Relaxed surfaces of CaHf4O9 (P-1)

Miller indices refer to the conventional cell with roughly a = 7.2 Å, b = 6.3 Å, c = 8.1 Å, alpha = 75.0°, beta = 77.1°, gamma = 73.2°. A slab's termination, or an adsorbate's site, needn't be the most stable one. Unless it was free, the lattice is the bulk crystal's, which may come from another functional.

A (212) slab (8 Ca, 32 Hf and 72 O atoms), relaxed in r2SCAN:
112
Lattice="9.4569 0 0 4.2508 11.7905 0 0 0 25.9768" pbc="T T F"
O 6.473 7.364 7.497
O 3.556 8.935 7.524
O 9.463 10.26 7.608
O 5.747 11.335 7.748
O 7.787 0.426 7.805
O 3.799 5.411 7.788
O 10.201 3.041 7.95
O 9.78 5.964 7.939
O 7.236 4.21 8.07
Ca 7.333 9.699 8.229
Hf 4.568 7.374 8.34
Ca 10.663 8.404 8.308
Hf 1.851 4.755 8.446
Hf 8.24 2.348 8.504
O 3.324 3.014 8.47
Hf 7.77 6.214 8.527
Hf 2.107 1.33 8.613
Hf 3.97 10.654 8.574
Hf 5.172 3.968 8.709
Hf 10.14 11.671 8.73
O 6.108 2.04 8.878
O 3.77 0.14 9.205
O 9.644 0.964 9.332
O 8.505 8.007 9.289
O 11.493 10.272 9.406
O 5.7 5.955 9.52
O 2.776 7.047 9.535
O 5.23 8.987 9.526
O 10.923 4.644 10.386
O 8.488 2.787 10.473
O 2.24 1.484 10.618
O 8.007 5.838 10.585
O 5.089 3.809 10.661
O 4.033 10.865 10.768
O 9.94 11.615 10.931
O 10.407 8.675 11.234
O 7.489 9.775 11.178
Hf 8.481 7.892 11.307
Hf 3.596 0.035 11.371
Hf 9.754 1.101 11.38
Ca 6.354 2.113 11.513
Hf 11.819 7.049 11.489
Hf 11.556 10.383 11.5
Ca 3.037 3.436 11.623
Hf 5.895 5.517 11.585
Hf 5.425 9.477 11.593
Hf 9.182 4.416 11.671
O 6.407 7.504 11.933
O 3.437 8.716 11.941
O 3.872 5.698 12.084
O 9.908 6.359 12.144
O 4.246 1.68 12.338
O 7.234 4.131 12.311
O 8.006 0.654 12.414
O 5.828 11.536 12.359
O 10.304 2.811 12.5
O 8.767 8.244 13.477
O 5.368 9.376 13.639
O 11.064 10.402 13.563
O 8.036 11.31 13.618
O 11.837 6.925 13.666
O 9.163 4.697 13.833
O 5.742 5.358 13.892
O 6.176 2.34 14.035
O 3.207 3.552 14.044
Hf 9.888 6.639 14.306
Hf 4.188 1.578 14.384
Hf 3.719 5.538 14.392
Ca 6.577 7.619 14.354
Hf 7.515 0.672 14.477
Hf 7.251 4.007 14.488
Ca 3.26 8.943 14.463
Hf 9.317 9.954 14.596
Hf 6.017 11.021 14.606
O 8.664 2.38 14.743
Hf 10.589 3.164 14.67
O 2.125 1.28 14.799
O 13.381 11.231 15.046
O 5.581 0.191 15.209
O 4.524 7.246 15.316
O 11.064 5.217 15.392
O 7.374 9.572 15.358
O 10.583 8.269 15.504
O 8.148 6.411 15.591
O 6.838 4.008 16.442
O 4.384 2.068 16.451
O 3.914 5.1 16.456
O 7.578 0.784 16.57
O 9.427 10.091 16.645
O 1.109 3.049 16.688
O 5.844 10.916 16.771
O 3.505 9.015 17.099
Hf 13.181 11.175 17.247
Hf 4.442 7.087 17.268
Hf 5.644 0.402 17.403
Hf 7.507 9.726 17.364
Hf 1.844 4.842 17.45
Hf 7.763 6.301 17.531
O 6.29 8.041 17.507
Hf 10.83 8.708 17.473
Hf 5.045 3.682 17.636
Ca 2.281 1.357 17.748
Ca 8.407 2.651 17.668
O 11.835 6.845 17.907
O 9.291 5.091 18.038
O 8.87 8.015 18.027
O 5.815 5.645 18.189
O 11.284 10.629 18.172
O 8.117 11.511 18.229
O 9.607 0.795 18.369
O 6.058 2.12 18.453
O 3.141 3.692 18.48

A (01-2) slab (8 Ca, 32 Hf and 72 O atoms), relaxed in r2SCAN:
112
Lattice="7.2711 0 0 -1.6386 15.7332 0 0 0 25.7188" pbc="T T F"
O -1.113 11.226 7.481
O 4.688 14.21 7.57
O 2.743 4.748 7.704
O 1.138 13.819 7.706
O 0.932 7.573 7.803
O 5.081 1.941 7.924
O 2.975 11.312 7.916
O 0.612 1.715 7.951
O 6.449 4.572 8.006
Hf -0.713 13.102 8.303
Ca 2.663 0.467 8.437
Hf 1.041 3.633 8.449
Ca 0.937 9.968 8.35
Hf 4.54 3.77 8.452
Hf 2.984 13.319 8.497
Hf 6.363 0.393 8.551
Hf 4.659 10.439 8.572
Hf 2.594 6.751 8.717
Hf -0.653 6.744 8.785
O 4.598 6.174 8.952
O 3.132 8.758 8.999
O 6.08 8.804 9.042
O 2.79 2.742 9.199
O 2.977 15.266 9.156
O 1.014 5.588 9.376
O -0.914 14.898 9.425
O 4.915 12.342 9.473
O 0.396 12.041 9.603
O 0.677 3.427 10.481
O 4.806 3.565 10.45
O 6.454 0.899 10.63
O 4.563 10.154 10.63
O 2.736 12.975 10.581
O 2.538 0.604 10.706
O 2.468 6.917 10.812
O -0.491 6.995 10.807
O 0.966 9.588 10.785
Hf 2.703 2.542 11.221
Hf 2.887 8.954 11.169
Hf 6.308 9.082 11.232
Ca 4.606 5.781 11.335
Ca 2.789 15.227 11.391
Hf -0.778 15.491 11.438
Hf 0.904 5.459 11.454
Hf 1.026 12.046 11.482
Hf 4.443 12.114 11.535
Hf 6.273 2.673 11.7
O 4.606 8.05 11.964
O -0.882 11.249 11.987
O 0.597 13.984 11.97
O 4.916 14.08 11.994
O 2.759 10.943 12.101
O 2.525 4.376 12.237
O 6.494 4.652 12.177
O 1.035 1.805 12.407
O 4.265 1.844 12.405
O -0.682 8.696 13.313
O 2.548 8.734 13.311
O 4.36 5.887 13.542
O 1.058 6.163 13.482
O -0.815 15.33 13.618
O 4.299 12.193 13.724
O 1.347 12.289 13.749
O 2.826 15.024 13.732
O 6.247 2.489 13.755
Hf 4.581 7.867 14.019
Hf 0.917 14.227 14.237
Hf 4.772 14.159 14.184
Hf 2.678 5.08 14.264
Hf 2.722 10.782 14.281
Ca -0.845 11.046 14.328
Ca 6.247 4.759 14.383
Hf 4.545 1.457 14.487
Hf 0.696 1.585 14.55
Hf 0.88 7.998 14.498
O 2.617 0.951 14.933
O 4.073 3.544 14.912
O 1.115 3.623 14.907
O 1.044 9.936 15.013
O 6.291 0.385 15.089
O 4.399 9.64 15.089
O -0.793 13.297 15.138
O 2.906 7.112 15.238
O 6.048 6.975 15.268
O 1.548 14.232 16.116
O 4.3 13.931 16.245
O 2.569 4.952 16.343
O 2.858 11.375 16.294
O 0.793 7.798 16.52
O -1.033 11.007 16.563
O 4.774 1.735 16.677
O 0.451 1.782 16.719
O 6.255 4.365 16.767
Hf 4.236 3.796 16.934
Hf 0.988 3.788 17.002
Hf 6.194 0.101 17.147
Hf 4.49 10.146 17.168
Hf -1.041 12.953 17.222
Hf 6.313 6.77 17.267
Hf 2.541 6.906 17.27
Ca 0.919 10.073 17.281
Ca 2.645 0.571 17.369
Hf 2.656 13.17 17.416
O 4.405 5.968 17.713
O 5.772 8.598 17.795
O 2.971 8.824 17.768
O -1.032 14.961 17.803
O 2.65 2.967 17.916
O 0.84 5.792 18.015
O 0.806 12.454 18.013
O 4.527 12.063 18.148
O 3.057 15.047 18.238

A (20-1) slab (8 Ca, 32 Hf and 72 O atoms), relaxed in r2SCAN:
112
Lattice="6.2813 0 0 -0.3552 18.0257 0 0 0 25.8762" pbc="T T F"
O 0.217 8.397 7.432
O 0.704 11.657 7.481
O 0.392 0.836 7.839
O 0.368 4.327 7.793
O 3.877 6.393 7.849
O 3.449 9.584 7.812
O 0.495 15.424 7.84
O 3.173 13.894 8.025
O 3.316 16.902 7.995
Ca 1.588 6.392 8.24
Hf 1.392 9.861 8.325
Hf 4.795 8.21 8.473
Ca 4.496 11.608 8.514
Hf 1.268 17.185 8.465
Hf 1.316 13.227 8.559
Hf 4.648 15.17 8.57
Hf 4.73 0.602 8.677
O 2.743 1.258 8.707
Hf 1.201 2.7 8.71
Hf 4.867 4.795 8.707
O 5.622 13.493 9.104
O 5.381 2.589 9.18
O 2.834 4.167 9.167
O 5.847 6.443 9.342
O 5.543 17.03 9.372
O 5.89 9.885 9.494
O 2.137 11.483 9.545
O 1.943 8.276 9.575
O 1.595 16.861 10.418
O 4.098 15.347 10.511
O 4.431 8.119 10.632
O 1.511 13.735 10.626
O 4.648 0.691 10.678
O 1.201 2.839 10.763
O 4.965 4.507 10.809
O 4.428 11.64 10.866
O 1.376 5.932 11.123
Hf 2.78 4.416 11.282
Hf 5.514 2.429 11.428
Hf 5.686 6.541 11.383
Hf 2.422 7.878 11.442
Hf 5.266 16.938 11.429
Ca 2.499 0.796 11.528
Hf 5.3 9.95 11.52
Hf 2.515 11.861 11.544
Ca 5.548 13.447 11.454
Hf 2.298 15.304 11.68
O 3.619 2.701 12.045
O 0.35 8.287 11.985
O 3.673 6.221 12.054
O 3.134 9.801 12.055
O 0.576 11.365 12.147
O 3.336 13.614 12.315
O 0.216 0.561 12.407
O 0.102 15.525 12.376
O 3.563 16.919 12.51
O 2.245 4.542 13.366
O 5.947 2.875 13.469
O 5.706 5.937 13.5
O 2.472 7.847 13.561
O 5.232 10.097 13.729
O 2.544 0.735 13.831
O 2.674 11.66 13.821
O 2.135 15.241 13.822
O 5.458 13.175 13.892
Hf 3.51 6.158 14.196
Ca 3.664 2.64 14.348
Hf 3.293 9.601 14.333
Hf 0.649 1.007 14.448
Hf 0.542 4.524 14.447
Ca 0.26 8.015 14.422
Hf 0.508 11.511 14.356
Hf 3.386 13.584 14.435
Hf 0.122 14.921 14.493
Hf 3.028 17.046 14.594
O 4.432 15.529 14.753
O 1.38 9.822 15.01
O 4.962 0.597 15.113
O 0.843 16.955 15.067
O 1.515 2.745 15.198
O 4.297 7.726 15.25
O 1.377 13.343 15.244
O 1.71 6.115 15.365
O 4.213 4.601 15.458
O 3.671 9.979 16.331
O 3.865 13.185 16.301
O -0.082 11.576 16.382
O 0.265 4.432 16.505
O -0.039 15.018 16.534
O 0.782 0.847 16.696
O 2.974 17.295 16.709
O 0.186 7.968 16.772
Hf 4.962 0.735 17.166
O 3.42 2.178 17.169
Hf 1.433 2.834 17.199
Hf 0.941 16.666 17.169
Hf 1.16 6.291 17.306
Hf 4.492 8.234 17.317
Hf 4.54 4.277 17.411
Ca 1.312 9.854 17.363
Hf 1.013 13.252 17.403
Hf 4.417 11.601 17.551
Ca 4.22 15.07 17.636
O 2.492 4.56 17.881
O 2.635 7.568 17.852
O 5.771 2.6 18.038
O 5.313 6.037 18.036
O 1.931 15.069 18.027
O 2.359 11.877 18.064
O 5.44 17.135 18.084
O 5.104 9.804 18.396
O 5.591 13.065 18.444

A (111) slab (6 Ca, 24 Hf and 54 O atoms), relaxed in r2SCAN:
84
Lattice="8.0946 0 0 3.2201 8.1038 0 0 0 29.9943" pbc="T T F"
O 3.514 5.177 7.411
O 3.954 1.912 7.636
O 6.429 2.596 7.899
O 8.989 6.985 8.049
Hf 4.76 3.82 8.057
Hf 5.628 0.851 8.413
O 9.407 3.413 8.36
Hf 10.045 5.339 8.664
O 1.614 0.089 9.034
Hf 2.441 1.913 9.059
O 5.82 4.773 9.465
O 3.619 3.554 9.713
Ca 6.855 6.703 9.715
O 4.256 0.816 9.943
Ca 7.582 3.228 9.878
O 6.862 0.915 10.03
O 8.592 5.242 10.206
O 2.937 6.064 10.341
Hf 3.762 8.058 10.754
O 1.353 1.97 10.855
Hf 4.63 4.665 11.226
O 5.214 6.662 11.3
O 5.771 2.999 11.671
Hf 5.343 0.902 11.759
Hf 9.468 5.672 11.973
O 7.775 6.99 12.105
O 10.211 7.689 12.142
O 2.951 4.259 12.371
O 8.452 3.94 12.665
O 1.143 0.362 12.799
O 3.54 1.152 12.786
Hf 1.815 2.402 12.939
O 5.663 5.126 13.221
Hf 6.023 7.21 13.193
O 6.099 1.435 13.613
Hf 6.762 3.405 13.749
O 9.774 6.206 14.101
Hf 7.556 0.025 14.151
O 8.408 1.985 14.51
O 2.681 2.858 14.713
Ca 3.694 4.851 14.721
O 4.322 7.098 14.974
O 6.994 7.265 15.021
Ca 4.402 1.409 15.274
O 5.415 3.401 15.281
O 7.782 4.274 15.484
Hf 8.635 6.234 15.843
O 6.417 0.054 15.894
Hf 1.334 2.854 16.245
O 1.997 4.825 16.381
O 2.433 1.133 16.773
Hf 5.294 7.153 16.802
Hf 6.281 3.857 17.055
O 4.556 5.108 17.208
O 6.953 5.897 17.195
O 7.739 2.319 17.329
O 5.145 2 17.623
O 9.199 6.674 17.852
O 3.541 7.373 17.889
Hf 6.723 0.587 18.022
Hf 2.753 5.357 18.235
O 2.325 3.26 18.323
O 6.102 7.701 18.695
Hf 3.466 1.594 18.769
O 6.743 4.289 19.14
Hf 7.554 6.305 19.24
O 5.159 0.195 19.653
O 7.598 1.017 19.788
O 9.329 5.344 19.964
Ca 8.608 3.031 20.117
O 3.84 5.443 20.052
O 4.477 2.705 20.281
Ca 4.461 7.66 20.279
O 2.276 1.486 20.529
Hf 5.655 4.347 20.935
O 6.482 6.171 20.96
Hf 6.145 0.92 21.33
O 6.784 2.847 21.635
Hf 2.468 5.408 21.581
Hf 3.336 2.439 21.937
O 10.422 7.378 21.945
O 1.667 3.663 22.096
O 4.142 4.348 22.358
O 4.582 1.082 22.584
